Relaxed structures: Fm-3m TiN(100) on I4/mmm K2UO4(001)

2 cells of TiN(100) on 1 of K2UO4(001), with [010] along [010]; the film is strained by +1.9% and +1.9% in the plane and −0.5% along its normal. The learned potential PET-MAD placed the film on the substrate, for up to three pairs of terminations. DFT then relaxed up to 6 Å on each side of the interface, with the rest of the substrate held and the rest of the film rigid, and the same atoms of each slab alone.

The interface (6 K, 12 N, 12 O, 12 Ti and 3 U atoms), relaxed in r2SCAN+rVV10:
45
Lattice="4.3129 0 0 0 4.3129 0 0 0 43.2" pbc="T T F"
O 4.308 0.007 6.703
K 2.154 2.157 6.652
O 2.152 0.001 8.607
U 4.309 0.004 8.62
O 4.304 2.16 8.613
O 4.309 0.005 10.549
K 2.156 2.163 10.616
K 0 0 13.168
O 2.156 2.156 13.227
O 2.156 0 15.163
O 0 2.156 15.163
U 2.156 2.156 15.163
O 2.156 2.156 17.099
K 0 0 17.158
K 2.163 2.162 19.695
O 0.006 0.006 19.798
U 0.006 0.006 21.747
O 2.162 0.006 21.782
O 0.006 2.162 21.782
K 2.163 2.162 23.47
O 0.004 0.005 23.923
Ti 0.003 0.004 25.817
N 2.159 0.003 26.066
N 0.003 2.16 26.066
Ti 2.159 2.16 26.264
N 0.003 0.003 28.121
Ti 2.16 0.003 28.184
Ti 0.002 2.159 28.184
N 2.159 2.159 28.185
Ti 0.004 0.004 30.276
N 2.161 0.004 30.285
N 0.005 2.161 30.285
Ti 2.161 2.16 30.257
N 0.01 0.007 32.349
N 2.167 2.163 32.349
Ti 2.164 0.007 32.375
Ti 0.008 2.164 32.375
Ti 0.009 0.005 34.444
Ti 2.165 2.162 34.444
N 2.167 0.005 34.464
N 0.01 2.162 34.464
Ti 2.167 0.004 36.427
Ti 0.011 2.161 36.427
N 0.012 0.007 36.59
N 2.168 2.163 36.59

The strained slab of Fm-3m TiN(100) alone (12 N and 12 Ti atoms), relaxed in r2SCAN+rVV10:
24
Lattice="4.3129 0 0 0 4.3129 0 0 0 24" pbc="T T F"
N 2.171 0.017 6.726
N 0.014 2.173 6.726
Ti 0.014 0.016 6.879
Ti 2.171 2.173 6.879
N 0.014 0.017 8.843
N 2.171 2.173 8.843
Ti 2.171 0.017 8.892
Ti 0.014 2.174 8.892
Ti 0.015 0.017 10.937
Ti 2.171 2.173 10.937
N 2.171 0.017 10.98
N 0.015 2.173 10.98
N 0.016 0.017 13.037
N 2.172 2.174 13.037
Ti 2.17 0.018 13.063
Ti 0.013 2.174 13.063
Ti 0.015 0.016 15.132
Ti 2.171 2.172 15.132
N 2.172 0.016 15.152
N 0.016 2.172 15.152
Ti 2.173 0.015 17.114
Ti 0.017 2.171 17.114
N 0.018 0.018 17.277
N 2.174 2.174 17.277
